Relaxed structures from a DFT study of these cases:
- GeCl4 adsorbed on bare Si0.5Ge0.5(100), with buckled dimers (p(2×2))
- the reaction GeCl4 → GeCl3* + Cl* on bare Si0.5Ge0.5(100), with buckled dimers (p(2×2))

They can include metastable forms and reference structures, such as a clean host or a free molecule. Learned potentials proposed many of the starting structures, and made any amorphous part.

A slab (Cl4Ge29H16Si28), relaxed in r2SCAN+rVV10 with the first 32 atoms held:
77
Lattice="11.0667 0 0 0 11.0667 0 0 0 27.5" pbc="T T F"
H 3.598 0.842 6.015
H 9.121 0.841 6.006
H 4.704 1.916 6.021
H 10.257 1.954 6.036
H 0.807 3.582 6.037
H 6.372 3.599 6.017
H 1.93 4.685 6.029
H 7.483 4.721 6.046
H 9.133 6.326 6.044
H 3.584 6.371 6
H 4.724 7.488 6.036
H 10.237 7.505 6.044
H 0.831 9.102 6.049
H 6.342 9.119 6.042
H 1.928 10.234 6.017
H 7.467 10.225 6.018
Ge 2.767 0 6.959
Ge 8.3 0 6.959
Si 0 2.767 6.959
Ge 5.533 2.767 6.959
Ge 2.767 5.533 6.959
Si 8.3 5.533 6.959
Si 0 8.3 6.959
Si 5.533 8.3 6.959
Si 1.383 1.383 8.343
Ge 6.917 1.383 8.343
Si 4.15 4.15 8.343
Ge 9.683 4.15 8.343
Si 1.383 6.917 8.343
Si 6.917 6.917 8.343
Ge 4.15 9.683 8.343
Ge 9.683 9.683 8.343
Si 2.711 2.829 9.674
Si 0.044 5.525 9.7
Ge 5.545 5.516 9.723
Ge 2.772 8.252 9.739
Si 8.241 8.327 9.686
Si 5.538 11.064 9.718
Ge 0.007 0.032 9.764
Ge 8.348 2.714 9.786
Ge 4.098 1.41 10.986
Ge 9.648 6.918 10.969
Si 1.422 9.681 11.044
Si 1.351 4.146 11.139
Si 6.955 4.136 11.055
Si 9.731 1.379 11.239
Ge 4.182 6.897 11.228
Ge 6.887 9.688 11.175
Si 8.286 5.541 12.341
Ge 5.537 2.78 12.415
Ge 11.055 8.328 12.385
Si 2.77 11.052 12.355
Si 0.038 2.767 12.574
Ge 2.726 5.492 12.629
Si 5.538 8.304 12.636
Ge 8.339 11.057 12.654
Si 1.478 1.325 13.828
Si 7.024 6.873 13.827
Si 4.058 9.73 13.849
Ge 9.609 4.198 13.874
Ge 6.985 1.53 14.038
Ge 4.062 3.985 14.047
Ge 1.445 7.086 14.012
Si 9.633 9.511 13.982
Si 4.86 0.694 14.635
Si 0.636 10.361 14.599
Si 6.175 4.855 14.669
Si 10.383 6.302 14.655
Ge 3.114 2.167 15.516
Ge 8.646 7.813 15.47
Ge 2.387 8.885 15.491
Ge 7.901 3.324 15.561
Cl 5.416 6.786 17.169
Cl 2.214 5.432 17.277
Ge 4.061 5.59 18.3
Cl 4.928 3.68 18.547
Cl 3.752 6.505 20.177

A slab (Cl4Ge29H16Si28), relaxed in r2SCAN+rVV10 with the first 32 atoms held:
77
Lattice="11.0667 0 0 0 11.0667 0 0 0 27.5" pbc="T T F"
H 3.598 0.842 6.015
H 9.121 0.841 6.006
H 4.704 1.916 6.021
H 10.257 1.954 6.036
H 0.807 3.582 6.037
H 6.372 3.599 6.017
H 1.93 4.685 6.029
H 7.483 4.721 6.046
H 9.133 6.326 6.044
H 3.584 6.371 6
H 4.724 7.488 6.036
H 10.237 7.505 6.044
H 0.831 9.102 6.049
H 6.342 9.119 6.042
H 1.928 10.234 6.017
H 7.467 10.225 6.018
Ge 2.767 0 6.959
Ge 8.3 0 6.959
Si 0 2.767 6.959
Ge 5.533 2.767 6.959
Ge 2.767 5.533 6.959
Si 8.3 5.533 6.959
Si 0 8.3 6.959
Si 5.533 8.3 6.959
Si 1.383 1.383 8.343
Ge 6.917 1.383 8.343
Si 4.15 4.15 8.343
Ge 9.683 4.15 8.343
Si 1.383 6.917 8.343
Si 6.917 6.917 8.343
Ge 4.15 9.683 8.343
Ge 9.683 9.683 8.343
Si 2.714 2.819 9.669
Si 0.045 5.517 9.708
Ge 5.553 5.523 9.722
Ge 2.763 8.266 9.739
Si 8.253 8.313 9.689
Si 5.536 11.048 9.717
Ge 11.059 0.036 9.761
Ge 8.341 2.742 9.788
Ge 4.103 1.4 10.976
Ge 9.626 6.88 10.995
Si 1.406 9.694 11.05
Si 1.364 4.139 11.137
Si 6.937 4.141 11.08
Si 9.721 1.395 11.225
Ge 4.183 6.911 11.206
Ge 6.908 9.677 11.169
Si 2.745 0.001 12.361
Ge 5.54 2.748 12.372
Si 8.253 5.549 12.418
Ge 11.055 8.296 12.374
Ge 8.292 0.056 12.635
Si 0.043 2.757 12.572
Ge 2.805 5.44 12.597
Si 5.532 8.317 12.625
Si 4.087 9.8 13.785
Si 1.555 1.437 13.881
Ge 9.568 4.099 13.903
Si 6.894 6.823 13.893
Ge 1.477 7.008 13.939
Si 9.745 9.672 13.886
Ge 6.874 1.533 14.008
Ge 4.202 3.975 13.966
Si 0.714 10.496 14.646
Si 10.525 6.085 14.7
Si 4.913 0.569 15.004
Ge 8.794 7.784 15.027
Si 6.082 4.943 15.1
Ge 2.42 8.859 15.294
Ge 3.174 2.301 15.526
Ge 7.871 3.233 15.576
Ge 4.561 8.322 16.814
Cl 5.382 5.466 17.036
Cl 5.369 10.847 16.981
Cl 8.415 8.161 17.144
Cl 3.856 8.281 18.873

A slab (Cl4Ge29H16Si28), relaxed in r2SCAN+rVV10 with the first 32 atoms held:
77
Lattice="11.0667 0 0 0 11.0667 0 0 0 27.5" pbc="T T F"
H 3.598 0.842 6.015
H 9.121 0.841 6.006
H 4.704 1.916 6.021
H 10.257 1.954 6.036
H 0.807 3.582 6.037
H 6.372 3.599 6.017
H 1.93 4.685 6.029
H 7.483 4.721 6.046
H 9.133 6.326 6.044
H 3.584 6.371 6
H 4.724 7.488 6.036
H 10.237 7.505 6.044
H 0.831 9.102 6.049
H 6.342 9.119 6.042
H 1.928 10.234 6.017
H 7.467 10.225 6.018
Ge 2.767 0 6.959
Ge 8.3 0 6.959
Si 0 2.767 6.959
Ge 5.533 2.767 6.959
Ge 2.767 5.533 6.959
Si 8.3 5.533 6.959
Si 0 8.3 6.959
Si 5.533 8.3 6.959
Si 1.383 1.383 8.343
Ge 6.917 1.383 8.343
Si 4.15 4.15 8.343
Ge 9.683 4.15 8.343
Si 1.383 6.917 8.343
Si 6.917 6.917 8.343
Ge 4.15 9.683 8.343
Ge 9.683 9.683 8.343
Si 2.711 2.829 9.669
Si 0.042 5.524 9.702
Ge 5.546 5.515 9.723
Ge 2.772 8.253 9.742
Si 8.241 8.328 9.685
Si 5.539 11.063 9.718
Ge 0.006 0.029 9.763
Ge 8.349 2.715 9.79
Ge 4.096 1.41 10.979
Ge 9.64 6.916 10.969
Si 1.414 9.678 11.046
Si 1.353 4.143 11.135
Si 6.953 4.137 11.06
Si 9.733 1.375 11.242
Ge 4.187 6.898 11.228
Ge 6.891 9.689 11.175
Si 2.762 11.057 12.346
Ge 5.545 2.766 12.412
Si 8.276 5.547 12.351
Ge 11.055 8.313 12.387
Si 0.047 2.759 12.574
Ge 2.735 5.482 12.621
Si 5.542 8.31 12.636
Ge 8.349 11.047 12.661
Si 1.488 1.326 13.843
Si 4.053 9.745 13.824
Ge 9.62 4.2 13.854
Si 7.018 6.888 13.855
Ge 6.99 1.524 14.034
Ge 4.063 3.975 14.047
Ge 1.46 7.073 14.008
Si 9.645 9.498 13.99
Si 6.183 4.845 14.626
Si 10.4 6.295 14.649
Si 0.65 10.352 14.604
Si 4.871 0.686 14.673
Ge 3.114 2.18 15.547
Ge 7.902 3.341 15.523
Ge 8.67 7.803 15.486
Ge 2.408 8.878 15.475
Cl 5.681 9.888 17.152
Cl 8.898 0.147 17.276
Ge 7.06 11.029 18.311
Cl 6.206 1.866 18.64
Cl 7.383 10.042 20.149

A slab (Cl4Ge29H16Si28), relaxed in r2SCAN+rVV10 with the first 32 atoms held:
77
Lattice="11.0667 0 0 0 11.0667 0 0 0 27.5" pbc="T T F"
H 3.598 0.842 6.015
H 9.121 0.841 6.006
H 4.704 1.916 6.021
H 10.257 1.954 6.036
H 0.807 3.582 6.037
H 6.372 3.599 6.017
H 1.93 4.685 6.029
H 7.483 4.721 6.046
H 9.133 6.326 6.044
H 3.584 6.371 6
H 4.724 7.488 6.036
H 10.237 7.505 6.044
H 0.831 9.102 6.049
H 6.342 9.119 6.042
H 1.928 10.234 6.017
H 7.467 10.225 6.018
Ge 2.767 0 6.959
Ge 8.3 0 6.959
Si 0 2.767 6.959
Ge 5.533 2.767 6.959
Ge 2.767 5.533 6.959
Si 8.3 5.533 6.959
Si 0 8.3 6.959
Si 5.533 8.3 6.959
Si 1.383 1.383 8.343
Ge 6.917 1.383 8.343
Si 4.15 4.15 8.343
Ge 9.683 4.15 8.343
Si 1.383 6.917 8.343
Si 6.917 6.917 8.343
Ge 4.15 9.683 8.343
Ge 9.683 9.683 8.343
Si 2.717 2.805 9.673
Si 0.058 5.519 9.7
Ge 5.547 5.532 9.722
Ge 2.758 8.268 9.743
Si 8.249 8.315 9.685
Si 5.532 11.054 9.717
Ge 0.004 0.039 9.77
Ge 8.343 2.727 9.784
Ge 4.118 1.409 11.004
Ge 9.654 6.901 10.975
Si 1.364 4.13 11.126
Si 6.95 4.15 11.051
Si 1.434 9.715 11.069
Si 9.719 1.385 11.237
Ge 4.162 6.909 11.22
Ge 6.89 9.674 11.156
Ge 5.537 2.802 12.374
Si 8.305 5.529 12.361
Ge 11.046 8.352 12.375
Si 2.797 11.05 12.414
Ge 8.269 0.037 12.628
Si 0.039 2.771 12.571
Ge 2.782 5.423 12.606
Si 5.547 8.292 12.624
Si 6.988 6.813 13.793
Si 1.517 1.407 13.865
Ge 9.533 4.07 13.918
Ge 1.324 6.913 13.907
Si 9.602 9.579 13.92
Si 4.178 9.79 13.883
Ge 6.849 1.535 13.955
Ge 4.176 3.979 14.021
Si 0.52 10.538 14.624
Si 10.321 6.138 14.716
Si 6.138 4.967 15.011
Ge 2.271 8.869 15.021
Si 4.965 0.593 15.096
Ge 8.638 7.813 15.292
Ge 3.143 2.26 15.545
Ge 7.842 3.192 15.558
Ge 6.485 8.311 16.812
Cl 5.693 0.082 17.027
Cl 5.708 5.758 16.991
Cl 2.603 8.553 17.155
Cl 7.23 8.35 18.859

A slab (Cl4Ge29H16Si28), relaxed in r2SCAN+rVV10 with the first 32 atoms held:
77
Lattice="11.0667 0 0 0 11.0667 0 0 0 27.5" pbc="T T F"
H 3.598 0.842 6.015
H 9.121 0.841 6.006
H 4.704 1.916 6.021
H 10.257 1.954 6.036
H 0.807 3.582 6.037
H 6.372 3.599 6.017
H 1.93 4.685 6.029
H 7.483 4.721 6.046
H 9.133 6.326 6.044
H 3.584 6.371 6
H 4.724 7.488 6.036
H 10.237 7.505 6.044
H 0.831 9.102 6.049
H 6.342 9.119 6.042
H 1.928 10.234 6.017
H 7.467 10.225 6.018
Ge 2.767 0 6.959
Ge 8.3 0 6.959
Si 0 2.767 6.959
Ge 5.533 2.767 6.959
Ge 2.767 5.533 6.959
Si 8.3 5.533 6.959
Si 0 8.3 6.959
Si 5.533 8.3 6.959
Si 1.383 1.383 8.343
Ge 6.917 1.383 8.343
Si 4.15 4.15 8.343
Ge 9.683 4.15 8.343
Si 1.383 6.917 8.343
Si 6.917 6.917 8.343
Ge 4.15 9.683 8.343
Ge 9.683 9.683 8.343
Si 2.71 2.829 9.672
Si 0.041 5.527 9.703
Ge 5.545 5.518 9.723
Ge 2.771 8.252 9.738
Si 8.242 8.326 9.688
Si 5.541 11.063 9.716
Ge 0.008 0.03 9.764
Ge 8.349 2.713 9.786
Ge 4.102 1.411 10.979
Ge 9.646 6.921 10.978
Si 1.42 9.678 11.046
Si 1.348 4.146 11.136
Si 6.959 4.142 11.051
Si 9.729 1.374 11.24
Ge 4.182 6.901 11.227
Ge 6.888 9.687 11.177
Si 2.776 11.053 12.345
Ge 5.543 2.782 12.404
Si 8.283 5.54 12.352
Ge 11.054 8.329 12.397
Si 0.039 2.76 12.571
Ge 2.722 5.497 12.622
Si 5.535 8.309 12.639
Ge 8.34 11.051 12.66
Si 1.487 1.315 13.811
Si 7.011 6.876 13.842
Ge 9.613 4.188 13.871
Si 4.051 9.734 13.853
Ge 6.979 1.528 14.031
Ge 4.053 3.988 14.038
Ge 1.45 7.085 14.019
Si 9.634 9.505 13.993
Si 4.85 0.702 14.64
Si 6.174 4.84 14.634
Si 10.389 6.292 14.645
Si 0.63 10.368 14.633
Ge 3.101 2.182 15.508
Ge 7.888 3.325 15.538
Ge 8.656 7.792 15.475
Ge 2.395 8.88 15.515
Cl 10.885 1.192 17.121
Cl 7.675 10.951 17.363
Ge 9.55 0.05 18.33
Cl 10.406 9.208 18.616
Cl 9.305 1.029 20.184

A slab (Cl4Ge29H16Si28), relaxed in r2SCAN+rVV10 with the first 32 atoms held:
77
Lattice="11.0667 0 0 0 11.0667 0 0 0 27.5" pbc="T T F"
H 3.598 0.842 6.015
H 9.121 0.841 6.006
H 4.704 1.916 6.021
H 10.257 1.954 6.036
H 0.807 3.582 6.037
H 6.372 3.599 6.017
H 1.93 4.685 6.029
H 7.483 4.721 6.046
H 9.133 6.326 6.044
H 3.584 6.371 6
H 4.724 7.488 6.036
H 10.237 7.505 6.044
H 0.831 9.102 6.049
H 6.342 9.119 6.042
H 1.928 10.234 6.017
H 7.467 10.225 6.018
Ge 2.767 0 6.959
Ge 8.3 0 6.959
Si 0 2.767 6.959
Ge 5.533 2.767 6.959
Ge 2.767 5.533 6.959
Si 8.3 5.533 6.959
Si 0 8.3 6.959
Si 5.533 8.3 6.959
Si 1.383 1.383 8.343
Ge 6.917 1.383 8.343
Si 4.15 4.15 8.343
Ge 9.683 4.15 8.343
Si 1.383 6.917 8.343
Si 6.917 6.917 8.343
Ge 4.15 9.683 8.343
Ge 9.683 9.683 8.343
Si 2.721 2.816 9.675
Si 0.039 5.513 9.701
Ge 5.528 5.525 9.72
Ge 2.762 8.279 9.742
Si 8.247 8.316 9.683
Si 5.543 11.053 9.723
Ge 0.017 0.035 9.763
Ge 8.341 2.727 9.783
Ge 4.079 1.368 11.002
Ge 9.653 6.915 10.97
Si 1.368 4.137 11.13
Si 6.943 4.155 11.053
Si 1.401 9.679 11.076
Si 9.73 1.386 11.215
Ge 4.169 6.915 11.216
Ge 6.898 9.675 11.176
Ge 5.543 2.751 12.383
Si 8.255 5.56 12.35
Ge 11.056 8.297 12.367
Si 2.744 11.058 12.423
Si 0.029 2.774 12.557
Ge 2.677 5.557 12.609
Si 5.54 8.293 12.64
Ge 8.412 11.002 12.623
Ge 9.64 4.272 13.784
Si 1.354 1.269 13.863
Ge 4.181 4.146 13.941
Si 7.093 6.982 13.896
Si 9.751 9.497 13.929
Si 4.019 9.643 13.891
Ge 7.017 1.459 13.955
Ge 1.338 7.085 13.998
Si 4.989 0.502 14.674
Si 6.268 4.97 14.696
Ge 3.247 2.175 15.047
Si 10.439 6.169 15.026
Si 0.514 10.463 15.054
Ge 7.945 3.301 15.338
Ge 8.711 7.917 15.499
Ge 2.354 8.803 15.53
Ge 10.124 2.807 16.829
Cl 10.873 5.375 17.002
Cl 10.858 11.001 16.981
Cl 2.873 2.495 17.173
Cl 9.441 2.757 18.896

A slab (Cl4Ge29H16Si28), relaxed in r2SCAN+rVV10 with the first 32 atoms held:
77
Lattice="11.0667 0 0 0 11.0667 0 0 0 27.5" pbc="T T F"
H 3.598 0.842 6.015
H 9.121 0.841 6.005
H 4.704 1.916 6.021
H 10.257 1.954 6.036
H 0.807 3.582 6.037
H 6.372 3.599 6.016
H 1.93 4.685 6.029
H 7.483 4.721 6.046
H 9.133 6.326 6.044
H 3.584 6.371 6
H 4.724 7.488 6.036
H 10.237 7.505 6.044
H 0.831 9.102 6.049
H 6.342 9.119 6.042
H 1.928 10.234 6.016
H 7.467 10.225 6.018
Ge 2.767 0 6.959
Ge 8.3 0 6.959
Si 0 2.767 6.959
Ge 5.533 2.767 6.959
Ge 2.767 5.533 6.959
Si 8.3 5.533 6.959
Si 0 8.3 6.959
Si 5.533 8.3 6.959
Si 1.383 1.383 8.343
Ge 6.917 1.383 8.343
Si 4.15 4.15 8.343
Ge 9.683 4.15 8.343
Si 1.383 6.917 8.343
Si 6.917 6.917 8.343
Ge 4.15 9.683 8.343
Ge 9.683 9.683 8.343
Si 2.727 2.817 9.676
Si 0.044 5.523 9.703
Ge 5.52 5.533 9.719
Ge 2.766 8.261 9.75
Si 8.245 8.324 9.679
Si 5.545 11.055 9.713
Ge 0.015 0.021 9.768
Ge 8.343 2.727 9.785
Ge 4.116 1.387 10.993
Si 6.937 4.162 11.031
Ge 9.662 6.94 10.966
Si 1.375 4.147 11.13
Si 1.416 9.676 11.079
Si 9.728 1.377 11.223
Ge 6.881 9.672 11.169
Ge 4.162 6.904 11.253
Si 8.223 5.612 12.294
Ge 5.534 2.8 12.38
Ge 0.01 8.296 12.421
Si 2.77 11.063 12.384
Si 0.07 2.739 12.539
Ge 8.382 11.003 12.628
Ge 2.717 5.48 12.664
Si 5.537 8.31 12.659
Ge 9.654 4.287 13.666
Si 1.503 1.349 13.869
Si 7.052 6.925 13.87
Si 4.004 9.678 13.889
Ge 6.869 1.364 13.956
Ge 4.146 3.987 14.002
Ge 1.352 7.021 14.044
Si 9.665 9.489 13.998
Si 0.651 10.37 14.621
Si 4.718 0.664 14.697
Ge 7.744 3.438 14.937
Si 5.985 5.159 15.028
Si 10.363 6.163 14.976
Ge 3.101 2.271 15.543
Ge 8.63 7.864 15.537
Ge 2.335 8.822 15.511
Cl 10.677 5.047 16.968
Cl 5.654 5.614 17.028
Cl 10.37 1.59 17.103
Ge 9.02 3.283 17.057
Cl 8.377 3.565 19.076

A slab (Cl4Ge29H16Si28), relaxed in r2SCAN+rVV10 with the first 32 atoms held:
77
Lattice="11.0667 0 0 0 11.0667 0 0 0 27.5" pbc="T T F"
H 3.598 0.842 6.015
H 9.121 0.841 6.006
H 4.704 1.916 6.021
H 10.257 1.954 6.036
H 0.807 3.582 6.037
H 6.372 3.599 6.017
H 1.93 4.685 6.029
H 7.483 4.721 6.046
H 9.133 6.326 6.044
H 3.584 6.371 6
H 4.724 7.488 6.036
H 10.237 7.505 6.044
H 0.831 9.102 6.049
H 6.342 9.119 6.042
H 1.928 10.234 6.017
H 7.467 10.225 6.018
Ge 2.767 0 6.959
Ge 8.3 0 6.959
Si 0 2.767 6.959
Ge 5.533 2.767 6.959
Ge 2.767 5.533 6.959
Si 8.3 5.533 6.959
Si 0 8.3 6.959
Si 5.533 8.3 6.959
Si 1.383 1.383 8.343
Ge 6.917 1.383 8.343
Si 4.15 4.15 8.343
Ge 9.683 4.15 8.343
Si 1.383 6.917 8.343
Si 6.917 6.917 8.343
Ge 4.15 9.683 8.343
Ge 9.683 9.683 8.343
Si 5.538 0.004 9.725
Si 2.726 2.818 9.678
Si 0.049 5.502 9.69
Ge 5.535 5.529 9.725
Ge 2.766 8.263 9.74
Si 8.247 8.314 9.68
Ge 0.003 0.029 9.767
Ge 8.341 2.735 9.787
Ge 4.093 1.402 11.024
Ge 9.666 6.9 10.952
Si 1.356 4.126 11.129
Si 6.94 4.155 11.064
Si 1.428 9.693 11.056
Si 9.725 1.399 11.228
Ge 4.168 6.907 11.232
Ge 6.888 9.675 11.154
Si 8.271 5.57 12.344
Ge 11.063 8.286 12.345
Ge 5.588 2.772 12.439
Si 2.752 11.059 12.394
Si 0.086 2.721 12.581
Ge 2.711 5.482 12.616
Si 5.49 8.358 12.633
Ge 8.351 11.04 12.605
Ge 9.691 4.235 13.811
Si 6.979 6.934 13.816
Si 9.766 9.561 13.842
Si 1.49 1.285 13.899
Si 4.002 9.748 13.869
Ge 6.835 1.327 13.991
Ge 4.006 3.944 14.037
Ge 1.475 7.103 14.005
Si 6.02 4.973 14.657
Si 10.457 6.292 14.718
Si 0.552 10.467 14.979
Si 4.875 0.478 15.101
Ge 7.779 3.316 15.056
Ge 8.701 7.902 15.282
Ge 2.402 8.841 15.52
Ge 3.096 2.19 15.563
Ge 8.263 10.085 16.806
Cl 10.867 10.983 16.941
Cl 5.409 10.755 17.007
Cl 8.203 3.096 17.185
Cl 8.291 9.367 18.859

A slab (Cl4Ge29H16Si28), relaxed in r2SCAN+rVV10 with the first 32 atoms held:
77
Lattice="11.0667 0 0 0 11.0667 0 0 0 27.5" pbc="T T F"
H 3.598 0.842 6.015
H 9.121 0.841 6.006
H 4.704 1.916 6.021
H 10.257 1.954 6.036
H 0.807 3.582 6.037
H 6.372 3.599 6.017
H 1.93 4.685 6.029
H 7.483 4.721 6.046
H 9.133 6.326 6.044
H 3.584 6.371 6
H 4.724 7.488 6.036
H 10.237 7.505 6.044
H 0.831 9.102 6.049
H 6.342 9.119 6.042
H 1.928 10.234 6.017
H 7.467 10.225 6.018
Ge 2.767 0 6.959
Ge 8.3 0 6.959
Si 0 2.767 6.959
Ge 5.533 2.767 6.959
Ge 2.767 5.533 6.959
Si 8.3 5.533 6.959
Si 0 8.3 6.959
Si 5.533 8.3 6.959
Si 1.383 1.383 8.343
Ge 6.917 1.383 8.343
Si 4.15 4.15 8.343
Ge 9.683 4.15 8.343
Si 1.383 6.917 8.343
Si 6.917 6.917 8.343
Ge 4.15 9.683 8.343
Ge 9.683 9.683 8.343
Si 5.526 0.011 9.736
Si 2.723 2.813 9.686
Si 0.054 5.49 9.69
Ge 5.541 5.528 9.725
Ge 2.764 8.27 9.737
Si 8.248 8.305 9.677
Ge 0.004 0.045 9.756
Ge 8.344 2.738 9.783
Ge 9.679 6.897 10.94
Si 1.434 9.726 11.037
Ge 4.078 1.408 11.062
Si 1.349 4.105 11.143
Si 6.963 4.169 11.067
Ge 6.879 9.661 11.143
Si 9.733 1.41 11.223
Ge 4.155 6.89 11.221
Ge 0.042 8.287 12.279
Ge 5.602 2.802 12.448
Si 8.324 5.552 12.355
Si 2.739 11.045 12.447
Si 0.08 2.702 12.628
Ge 2.695 5.474 12.613
Si 5.474 8.343 12.615
Ge 8.337 11.057 12.561
Si 9.771 9.573 13.739
Si 6.922 6.863 13.769
Ge 9.689 4.214 13.873
Ge 1.397 7.087 13.922
Si 3.993 9.699 13.89
Si 1.466 1.256 13.989
Ge 6.815 1.307 13.96
Ge 3.954 3.915 14.055
Si 5.996 4.891 14.639
Si 10.503 6.202 14.944
Si 0.574 10.312 14.932
Ge 8.736 7.85 15.01
Si 4.922 0.407 15.116
Ge 7.771 3.262 15.062
Ge 2.41 8.723 15.513
Ge 3.137 2.131 15.594
Cl 5.662 10.739 16.943
Cl 10.607 10.253 17.037
Cl 8.183 3.128 17.206
Cl 10.748 6.311 17.17
Ge 9.174 8.318 17.464
